Relaxed structures: amorphous Hf0.5Mg0.5O1.09N0.27 on 4H-SiC

The learned potential PET-MAD made the insulator by melting and quenching. DFT then relaxed each cell, the stacks only partly.

A periodic stack with two interfaces, and hydrogen caps where the channel is cut (C120H24Hf22Mg22N14O57Si120), relaxed in r2SCAN:
379
Lattice="9.2284 5.328 0 -9.2284 5.328 0 0 0 43.797" pbc="T T T"
Si 1.522 2.649 0.03
Si -3.096 5.322 0.009
Si -6.163 5.362 0.049
Si 4.574 8.002 0.004
Si -0.004 10.646 -0.001
Si 6.136 5.326 0.064
Si 4.567 2.672 0.166
C -0.032 1.781 0.606
C -7.693 4.441 0.605
C -4.628 4.448 0.634
C 1.532 4.439 0.597
C 7.68 4.44 0.645
C -1.536 4.451 0.589
C -3.106 7.095 0.634
C -0.032 7.105 0.558
C 3.043 7.115 0.583
C 6.125 7.118 0.605
C 3.042 1.781 0.695
C 4.604 4.452 0.672
Si -3.08 1.778 2.507
Si -0.009 1.778 2.502
Si -4.618 4.44 2.519
Si -1.532 4.441 2.496
Si 1.535 4.443 2.496
Si 4.612 4.448 2.538
Si -3.074 7.099 2.522
Si -0.003 7.104 2.473
Si 3.066 7.108 2.481
Si -1.537 9.763 2.515
Si 1.538 9.761 2.496
Si 3.066 1.774 2.555
C -1.538 0.888 3.142
C 1.538 0.888 3.142
C -6.152 3.552 3.142
C -3.076 3.552 3.142
C 0 3.552 3.142
C 3.076 3.552 3.142
C 6.152 3.552 3.142
C -4.614 6.216 3.142
C -1.538 6.216 3.142
C 1.538 6.216 3.142
C 4.614 6.216 3.142
C 0 8.88 3.142
Si -1.538 0.888 5.036
Si 1.538 0.888 5.036
Si -6.152 3.552 5.036
Si -3.076 3.552 5.036
Si 0 3.552 5.036
Si 3.076 3.552 5.036
Si 6.152 3.552 5.036
Si -4.614 6.216 5.036
Si -1.538 6.216 5.036
Si 1.538 6.216 5.036
Si 4.614 6.216 5.036
Si 0 8.88 5.036
C -3.076 1.776 5.666
C 0 1.776 5.666
C 3.076 1.776 5.666
C -7.69 4.44 5.666
C -4.614 4.44 5.666
C -1.538 4.44 5.666
C 1.538 4.44 5.666
C 4.614 4.44 5.666
C 7.69 4.44 5.666
C -3.076 7.104 5.666
C 0 7.104 5.666
C 3.076 7.104 5.666
Si -3.076 1.776 7.554
Si 0 1.776 7.554
Si 3.076 1.776 7.554
Si -7.69 4.44 7.554
Si -4.614 4.44 7.554
Si -1.538 4.44 7.554
Si 1.538 4.44 7.554
Si 4.614 4.44 7.554
Si 7.69 4.44 7.554
Si -3.076 7.104 7.554
Si 0 7.104 7.554
Si 3.076 7.104 7.554
C 0 0 8.178
C -4.614 2.664 8.178
C -1.538 2.664 8.178
C 1.538 2.664 8.178
C 4.614 2.664 8.178
C -6.152 5.328 8.178
C -3.076 5.328 8.178
C 0 5.328 8.178
C 3.076 5.328 8.178
C 6.152 5.328 8.178
C -1.538 7.992 8.178
C 1.538 7.992 8.178
Si 0 0 10.071
Si -4.614 2.664 10.071
Si -1.538 2.664 10.071
Si 1.538 2.664 10.071
Si 4.614 2.664 10.071
Si -6.152 5.328 10.071
Si -3.076 5.328 10.071
Si 0 5.328 10.071
Si 3.076 5.328 10.071
Si 6.152 5.328 10.071
Si -1.538 7.992 10.071
Si 1.538 7.992 10.071
C -3.076 1.776 10.702
C 0 1.776 10.702
C 3.076 1.776 10.702
C -7.69 4.44 10.702
C -4.614 4.44 10.702
C -1.538 4.44 10.702
C 1.538 4.44 10.702
C 4.614 4.44 10.702
C 7.69 4.44 10.702
C -3.076 7.104 10.702
C 0 7.104 10.702
C 3.076 7.104 10.702
H -3.076 1.776 11.772
H 0 1.776 11.772
H 3.076 1.776 11.772
H -7.69 4.44 11.772
H -4.614 4.44 11.772
H -1.538 4.44 11.772
H 1.538 4.44 11.772
H 4.614 4.44 11.772
H 7.69 4.44 11.772
H -3.076 7.104 11.772
H 0 7.104 11.772
H 3.076 7.104 11.772
H -3.076 1.776 15.632
H 0 1.776 15.632
H 3.076 1.776 15.632
H -7.69 4.44 15.632
H -4.614 4.44 15.632
H -1.538 4.44 15.632
H 1.538 4.44 15.632
H 4.614 4.44 15.632
H 7.69 4.44 15.632
H -3.076 7.104 15.632
H 0 7.104 15.632
H 3.076 7.104 15.632
C -3.076 1.776 16.702
C 0 1.776 16.702
C 3.076 1.776 16.702
C -7.69 4.44 16.702
C -4.614 4.44 16.702
C -1.538 4.44 16.702
C 1.538 4.44 16.702
C 4.614 4.44 16.702
C 7.69 4.44 16.702
C -3.076 7.104 16.702
C 0 7.104 16.702
C 3.076 7.104 16.702
Si 0 0 17.333
Si -4.614 2.664 17.333
Si -1.538 2.664 17.333
Si 1.538 2.664 17.333
Si 4.614 2.664 17.333
Si -6.152 5.328 17.333
Si -3.076 5.328 17.333
Si 0 5.328 17.333
Si 3.076 5.328 17.333
Si 6.152 5.328 17.333
Si -1.538 7.992 17.333
Si 1.538 7.992 17.333
C 0 0 19.227
C -4.614 2.664 19.227
C -1.538 2.664 19.227
C 1.538 2.664 19.227
C 4.614 2.664 19.227
C -6.152 5.328 19.227
C -3.076 5.328 19.227
C 0 5.328 19.227
C 3.076 5.328 19.227
C 6.152 5.328 19.227
C -1.538 7.992 19.227
C 1.538 7.992 19.227
Si -3.076 1.776 19.85
Si 0 1.776 19.85
Si 3.076 1.776 19.85
Si -7.69 4.44 19.85
Si -4.614 4.44 19.85
Si -1.538 4.44 19.85
Si 1.538 4.44 19.85
Si 4.614 4.44 19.85
Si 7.69 4.44 19.85
Si -3.076 7.104 19.85
Si 0 7.104 19.85
Si 3.076 7.104 19.85
C -3.076 1.776 21.738
C 0 1.776 21.738
C 3.076 1.776 21.738
C -7.69 4.44 21.738
C -4.614 4.44 21.738
C -1.538 4.44 21.738
C 1.538 4.44 21.738
C 4.614 4.44 21.738
C 7.69 4.44 21.738
C -3.076 7.104 21.738
C 0 7.104 21.738
C 3.076 7.104 21.738
Si -1.538 0.888 22.369
Si 1.538 0.888 22.369
Si -6.152 3.552 22.369
Si -3.076 3.552 22.369
Si 0 3.552 22.369
Si 3.076 3.552 22.369
Si 6.152 3.552 22.369
Si -4.614 6.216 22.369
Si -1.538 6.216 22.369
Si 1.538 6.216 22.369
Si 4.614 6.216 22.369
Si 0 8.88 22.369
C -1.538 0.888 24.262
C 1.538 0.888 24.262
C -6.152 3.552 24.262
C -3.076 3.552 24.262
C 0 3.552 24.262
C 3.076 3.552 24.262
C 6.152 3.552 24.262
C -4.614 6.216 24.262
C -1.538 6.216 24.262
C 1.538 6.216 24.262
C 4.614 6.216 24.262
C 0 8.88 24.262
Si -0.002 1.769 24.902
Si -7.684 4.44 24.904
Si -4.615 4.436 24.905
Si -1.542 4.429 24.864
Si 1.549 4.436 24.856
Si 4.623 4.44 24.892
Si 7.691 4.44 24.902
Si -6.147 7.097 24.896
Si -3.077 7.103 24.9
Si 0.003 7.113 24.868
Si 3.084 7.108 24.9
Si 6.156 7.099 24.913
C -3.058 1.766 26.805
C 0.008 1.775 26.791
C -7.674 4.431 26.78
C -4.591 4.418 26.787
C -1.519 4.414 26.799
C 1.57 4.435 26.803
C 4.642 4.431 26.771
C -6.125 7.104 26.767
C -3.05 7.087 26.788
C 0.021 7.111 26.808
C 3.093 7.099 26.785
C -1.513 9.759 26.79
Si 0.017 5.325 27.075
Si 1.558 2.631 27.387
Si -9.199 5.324 27.4
Si -6.13 5.32 27.445
Si -3.059 5.307 27.405
Si 3.13 5.339 27.401
Si 6.182 5.31 27.422
Si -4.582 7.985 27.402
Si 4.632 7.974 27.436
Si -1.526 2.635 27.499
Si -1.536 7.99 27.452
Si 1.586 7.997 27.459
O 1.608 2.651 29.015
O -3.018 5.233 29.034
O 3.221 5.283 29.034
O 0.05 0.059 29.061
O -1.581 2.638 29.113
N -6.116 5.349 29.129
O 6.194 5.28 29.073
O 4.571 7.869 29.087
O -4.506 7.991 29.053
O -1.484 8.033 29.067
O 1.575 8.016 29.074
Mg 2.967 3.649 30.07
Mg 0.044 8.676 30.127
Hf -4.428 6.1 30.225
Mg -1.401 0.924 30.265
Hf 1.584 0.953 30.319
Mg 3.082 8.833 30.287
Hf 4.67 6.173 30.365
Mg -2.858 8.715 30.375
Mg -2.69 3.508 30.638
O 3.192 1.934 31.143
O -4.473 4.445 31.315
O -7.744 4.47 31.257
O 6.251 6.891 31.282
O 0.159 1.828 31.44
O 4.801 4.378 31.394
O -1.329 9.764 31.416
O -3.063 6.921 31.481
O 3.316 7.089 31.57
O 2 4.385 31.804
O 0.156 7.364 31.93
O -1.697 4.091 32.334
Mg -1.355 6.161 32.437
Mg 6.541 5.213 32.783
Hf 1.71 6.225 32.761
Hf 3.621 3.174 32.858
Hf 0.303 9.316 32.889
Hf 0.303 3.224 32.972
Mg -3.811 5.567 33.063
Mg 4.193 7.655 33.305
O -5.352 6.627 33.624
O 1.979 8.318 33.681
N 0.22 5.21 33.889
Mg -2.443 2.997 34.057
O -4.49 4.013 34.103
O -8.211 5.387 34.125
N 5.788 6.597 34.09
N 2.062 3.096 34.221
Mg -6.306 5 34.209
O -2.357 6.519 34.152
O -1.264 9.564 34.169
O -0.653 2.137 34.346
N 4.943 3.624 34.427
N 2.965 5.962 34.502
Hf 4.851 5.455 35.334
Mg -2.48 8.382 35.331
Hf -0.521 0.433 35.501
Hf -1.129 5.707 35.506
Mg 2.178 7.672 35.523
Hf 3.681 2.337 35.613
Hf 1.647 4.698 35.551
O -2.214 3.978 35.776
Mg -4.176 4.238 36.022
O -5.627 5.688 36.1
O 0.777 6.614 36.16
O 6.879 4.859 36.395
O -1.727 7.16 36.745
N 2.676 3.598 36.867
N 3.385 8.418 36.919
N -8.298 5.274 37.02
O -1.231 1.674 37.241
O -0.213 4.709 37.244
O -4.14 7.911 37.167
O 4.554 5.736 37.435
O -3.471 4.948 37.711
Hf -6.417 4.889 37.756
Hf -1.695 3.625 37.959
Mg 0.322 6.562 38.104
Hf 6.597 5.679 38.244
Hf -2.876 6.708 38.405
Hf 3.901 3.725 38.502
Hf 3.793 7.363 38.547
Hf 0.28 1.036 38.688
O -3.246 2.24 39.077
O 2.085 6.551 39.154
O -0.322 2.841 39.351
O -1.097 7.204 39.395
O -5.515 3.784 39.545
N 8.128 5.175 39.541
O -7.113 5.952 39.49
O 5.335 4.794 39.582
O -2.082 4.814 39.72
N -4.337 7.446 39.767
O 2.473 3.434 39.85
Hf 3.094 1.833 40.888
Hf -3.135 3.554 40.941
Mg -0.189 8.932 41.021
Mg 0.185 3.47 41.121
Hf 5.828 3.525 41.141
Mg -1.501 6.196 41.118
Mg 1.808 6.205 41.136
Mg -6.284 3.781 41.309
Mg 7.69 6.137 41.316
N 1.432 8.026 41.933
N -1.643 2.715 41.987
O 0.077 5.279 42.025
N -1.777 8.03 42.022
O -4.652 2.869 42.131
O -3.046 5.236 42.14
O 3.135 5.309 42.144
O 1.566 2.547 42.177
O 6.14 5.273 42.202
O -6.097 5.495 42.191
O -0.061 10.606 42.172
O 4.436 2.714 42.307
Si 1.49 8.003 43.643
Si -1.57 2.677 43.741
Si 0.015 5.329 43.741
Si 3.087 5.331 43.741
Si -1.591 8.007 43.742

A periodic stack with two interfaces, and hydrogen caps where the channel is cut (C120H24Hf22Mg22N14O57Si120), relaxed in r2SCAN:
379
Lattice="9.2284 5.328 0 -9.2284 5.328 0 0 0 43.6344" pbc="T T T"
Si -6.13 5.331 0.02
Si -3.041 5.341 0.013
Si 6.154 5.35 0.011
Si -4.598 7.993 0.048
Si 4.611 7.989 -0.004
C -3.068 1.798 0.622
C 0.003 1.768 0.627
C 3.078 1.777 0.604
C -7.677 4.434 0.573
C -1.51 4.445 0.592
C 1.55 4.425 0.598
C 4.639 4.43 0.648
C -4.593 4.454 0.613
C -3.054 7.109 0.637
C 0.012 7.107 0.589
C 3.084 7.094 0.63
C -1.523 9.766 0.609
Si -3.075 1.78 2.509
Si -0.002 1.774 2.511
Si 3.074 1.778 2.511
Si -4.611 4.443 2.511
Si -1.531 4.44 2.501
Si 1.538 4.436 2.494
Si 4.619 4.439 2.519
Si -3.069 7.107 2.519
Si 0.003 7.103 2.496
Si 3.075 7.1 2.505
Si -1.535 9.766 2.505
Si 1.54 9.764 2.499
C -1.538 0.888 3.142
C 1.538 0.888 3.142
C -6.152 3.552 3.142
C -3.076 3.552 3.142
C 0 3.552 3.142
C 3.076 3.552 3.142
C 6.152 3.552 3.142
C -4.614 6.216 3.142
C -1.538 6.216 3.142
C 1.538 6.216 3.142
C 4.614 6.216 3.142
C 0 8.88 3.142
Si -1.538 0.888 5.036
Si 1.538 0.888 5.036
Si -6.152 3.552 5.036
Si -3.076 3.552 5.036
Si 0 3.552 5.036
Si 3.076 3.552 5.036
Si 6.152 3.552 5.036
Si -4.614 6.216 5.036
Si -1.538 6.216 5.036
Si 1.538 6.216 5.036
Si 4.614 6.216 5.036
Si 0 8.88 5.036
C -3.076 1.776 5.666
C 0 1.776 5.666
C 3.076 1.776 5.666
C -7.69 4.44 5.666
C -4.614 4.44 5.666
C -1.538 4.44 5.666
C 1.538 4.44 5.666
C 4.614 4.44 5.666
C 7.69 4.44 5.666
C -3.076 7.104 5.666
C 0 7.104 5.666
C 3.076 7.104 5.666
Si -3.076 1.776 7.554
Si 0 1.776 7.554
Si 3.076 1.776 7.554
Si -7.69 4.44 7.554
Si -4.614 4.44 7.554
Si -1.538 4.44 7.554
Si 1.538 4.44 7.554
Si 4.614 4.44 7.554
Si 7.69 4.44 7.554
Si -3.076 7.104 7.554
Si 0 7.104 7.554
Si 3.076 7.104 7.554
C 0 0 8.178
C -4.614 2.664 8.178
C -1.538 2.664 8.178
C 1.538 2.664 8.178
C 4.614 2.664 8.178
C -6.152 5.328 8.178
C -3.076 5.328 8.178
C 0 5.328 8.178
C 3.076 5.328 8.178
C 6.152 5.328 8.178
C -1.538 7.992 8.178
C 1.538 7.992 8.178
Si 0 0 10.071
Si -4.614 2.664 10.071
Si -1.538 2.664 10.071
Si 1.538 2.664 10.071
Si 4.614 2.664 10.071
Si -6.152 5.328 10.071
Si -3.076 5.328 10.071
Si 0 5.328 10.071
Si 3.076 5.328 10.071
Si 6.152 5.328 10.071
Si -1.538 7.992 10.071
Si 1.538 7.992 10.071
C -3.076 1.776 10.702
C 0 1.776 10.702
C 3.076 1.776 10.702
C -7.69 4.44 10.702
C -4.614 4.44 10.702
C -1.538 4.44 10.702
C 1.538 4.44 10.702
C 4.614 4.44 10.702
C 7.69 4.44 10.702
C -3.076 7.104 10.702
C 0 7.104 10.702
C 3.076 7.104 10.702
H -3.076 1.776 11.772
H 0 1.776 11.772
H 3.076 1.776 11.772
H -7.69 4.44 11.772
H -4.614 4.44 11.772
H -1.538 4.44 11.772
H 1.538 4.44 11.772
H 4.614 4.44 11.772
H 7.69 4.44 11.772
H -3.076 7.104 11.772
H 0 7.104 11.772
H 3.076 7.104 11.772
H -3.076 1.776 15.632
H 0 1.776 15.632
H 3.076 1.776 15.632
H -7.69 4.44 15.632
H -4.614 4.44 15.632
H -1.538 4.44 15.632
H 1.538 4.44 15.632
H 4.614 4.44 15.632
H 7.69 4.44 15.632
H -3.076 7.104 15.632
H 0 7.104 15.632
H 3.076 7.104 15.632
C -3.076 1.776 16.702
C 0 1.776 16.702
C 3.076 1.776 16.702
C -7.69 4.44 16.702
C -4.614 4.44 16.702
C -1.538 4.44 16.702
C 1.538 4.44 16.702
C 4.614 4.44 16.702
C 7.69 4.44 16.702
C -3.076 7.104 16.702
C 0 7.104 16.702
C 3.076 7.104 16.702
Si 0 0 17.333
Si -4.614 2.664 17.333
Si -1.538 2.664 17.333
Si 1.538 2.664 17.333
Si 4.614 2.664 17.333
Si -6.152 5.328 17.333
Si -3.076 5.328 17.333
Si 0 5.328 17.333
Si 3.076 5.328 17.333
Si 6.152 5.328 17.333
Si -1.538 7.992 17.333
Si 1.538 7.992 17.333
C 0 0 19.227
C -4.614 2.664 19.227
C -1.538 2.664 19.227
C 1.538 2.664 19.227
C 4.614 2.664 19.227
C -6.152 5.328 19.227
C -3.076 5.328 19.227
C 0 5.328 19.227
C 3.076 5.328 19.227
C 6.152 5.328 19.227
C -1.538 7.992 19.227
C 1.538 7.992 19.227
Si -3.076 1.776 19.85
Si 0 1.776 19.85
Si 3.076 1.776 19.85
Si -7.69 4.44 19.85
Si -4.614 4.44 19.85
Si -1.538 4.44 19.85
Si 1.538 4.44 19.85
Si 4.614 4.44 19.85
Si 7.69 4.44 19.85
Si -3.076 7.104 19.85
Si 0 7.104 19.85
Si 3.076 7.104 19.85
C -3.076 1.776 21.738
C 0 1.776 21.738
C 3.076 1.776 21.738
C -7.69 4.44 21.738
C -4.614 4.44 21.738
C -1.538 4.44 21.738
C 1.538 4.44 21.738
C 4.614 4.44 21.738
C 7.69 4.44 21.738
C -3.076 7.104 21.738
C 0 7.104 21.738
C 3.076 7.104 21.738
Si -1.538 0.888 22.369
Si 1.538 0.888 22.369
Si -6.152 3.552 22.369
Si -3.076 3.552 22.369
Si 0 3.552 22.369
Si 3.076 3.552 22.369
Si 6.152 3.552 22.369
Si -4.614 6.216 22.369
Si -1.538 6.216 22.369
Si 1.538 6.216 22.369
Si 4.614 6.216 22.369
Si 0 8.88 22.369
C -1.538 0.888 24.262
C 1.538 0.888 24.262
C -6.152 3.552 24.262
C -3.076 3.552 24.262
C 0 3.552 24.262
C 3.076 3.552 24.262
C 6.152 3.552 24.262
C -4.614 6.216 24.262
C -1.538 6.216 24.262
C 1.538 6.216 24.262
C 4.614 6.216 24.262
C 0 8.88 24.262
Si -3.079 1.779 24.895
Si -0.002 1.776 24.882
Si -4.614 4.435 24.895
Si -1.542 4.442 24.886
Si 1.534 4.442 24.899
Si 4.612 4.441 24.905
Si -6.153 7.1 24.891
Si -3.08 7.102 24.899
Si -0.004 7.106 24.904
Si 3.073 7.103 24.907
Si -1.538 9.762 24.895
Si 1.537 9.764 24.888
C -3.086 1.783 26.793
C -0.01 1.775 26.779
C -4.619 4.422 26.792
C -1.556 4.444 26.779
C 1.516 4.441 26.792
C 4.601 4.446 26.81
C -6.166 7.09 26.787
C -3.103 7.095 26.793
C -0.021 7.11 26.799
C 3.06 7.105 26.809
C -1.543 9.759 26.786
C 1.532 9.763 26.783
Si -1.544 2.673 27.374
Si 1.531 2.663 27.39
Si 4.589 2.662 27.398
Si -6.148 5.306 27.402
Si -3.098 5.321 27.401
Si -0.025 5.34 27.409
Si 6.156 5.333 27.4
Si 1.515 7.984 27.418
Si -0.007 10.65 27.36
Si 3.046 5.333 27.451
Si -1.578 7.981 27.484
Si 4.597 7.975 27.456
O 0.048 0.03 29.046
O 1.536 2.643 29.037
O -6.126 5.162 29.05
O 6.276 5.414 29.032
O 4.507 2.637 29.058
O -1.463 2.737 29.051
O -3.12 5.292 29.087
O 2.972 5.31 29.071
O -0.171 5.389 29.05
O 4.607 7.949 29.1
O 1.475 8.022 29.082
N -1.701 7.98 29.184
Mg 3.004 3.611 30.052
Mg -0.038 7.12 30.248
Mg -4.646 4.239 30.327
Hf -7.557 4.467 30.335
Mg 5.889 6.942 30.287
Hf 0.064 1.896 30.367
Hf 7.535 4.44 30.375
Hf -1.481 4.504 30.373
Hf -3.367 7.182 30.382
Mg 2.882 6.762 30.466
O -3.03 3.433 31.328
O 0.028 9.022 31.289
N -1.475 0.924 31.37
O 4.487 6.037 31.384
O -1.658 6.193 31.423
O 2.894 8.709 31.377
O 1.407 0.852 31.468
O -4.411 5.846 31.481
N -0.112 3.541 31.573
O 1.229 6.466 31.619
N -2.998 8.799 31.616
N 3.301 3.321 32.055
Hf 4.783 4.603 32.641
Mg -0.028 0.124 32.889
Hf -1.937 2.478 32.918
Mg -0.185 5.387 33.039
Mg -5.385 6.62 32.987
Hf 1.53 7.955 33.104
Hf 1.563 2.985 33.153
Mg -3.553 4.925 33.192
Mg -2.032 7.779 33.156
O -0.197 1.885 33.836
O 6.012 6.527 33.824
O -0.308 7.152 33.842
O -3.618 6.876 33.997
N -1.88 4.146 34.081
O -5.217 4.57 34.085
N 0.867 9.554 34.086
O 1.328 4.593 34.235
O 2.497 1.723 34.307
O 2.781 7.147 34.393
O -2.311 9.236 34.592
O 4.3 4.361 34.771
Mg -6.88 5.198 34.947
Mg -0.465 8.599 35.274
Mg -0.734 2.826 35.547
Mg -5.167 3.094 35.45
Hf 2.638 5.535 35.646
Hf 6.16 5.639 35.632
Hf -3.905 8.007 35.66
Mg -2.186 5.205 35.834
O -1.505 1.221 36.464
N 4.433 6.511 36.544
O -2.201 7.074 36.512
N -6.537 4.193 36.779
O 1.185 6.659 36.809
O -0.819 4.208 36.893
O -3.672 4.482 36.931
O -5.167 7.226 36.997
O 6.034 4.101 37.082
O 2.106 4.28 37.132
O -0.281 9.164 37.235
Hf -5.244 5.35 37.754
Mg 8.527 5.658 38.028
Hf 1.539 8.364 37.959
Hf 0.387 5.168 38.112
Hf -1.854 8.212 38.195
Hf 4.548 6.255 38.545
Mg 2.973 3.314 38.596
Mg -2.71 3.812 38.602
O -3.04 1.891 39.231
O -0.244 7.158 39.174
N 2.891 7.154 39.291
O 4.44 4.426 39.381
O -1.202 4.635 39.526
O -0.072 1.612 39.573
O 1.451 4.351 39.623
N -4.575 4.504 39.571
N 7.458 4.516 39.609
O -6.08 6.88 39.568
O -3.061 7.252 39.703
N 1.544 9.683 39.671
Hf 1.509 0.872 40.577
Hf 3.238 8.673 40.606
Hf -1.845 1.088 40.673
Hf -4.446 6.13 40.732
Mg 0.016 3.627 40.814
Hf 5.778 3.841 40.759
Mg 1.893 5.88 40.839
Mg -1.404 6.176 40.778
Mg -0.062 8.872 40.819
O 0.003 0.016 41.937
O -6.103 5.363 41.943
O 0.085 5.361 41.934
N 6.202 5.393 41.947
O 1.565 7.943 41.922
O -1.54 7.991 41.929
O 1.421 2.503 41.953
O -1.431 2.642 41.967
O -4.711 2.74 42.019
O 3.193 5.248 42.024
O -3.001 5.46 41.995
O -4.535 7.904 42.017
Si -0.001 0.007 43.623
Si -1.524 2.666 43.626
Si 1.529 2.651 43.594
Si 0.041 5.333 43.595
Si 3.117 5.305 43.606
Si -1.529 7.995 43.6
Si 1.565 7.963 43.595
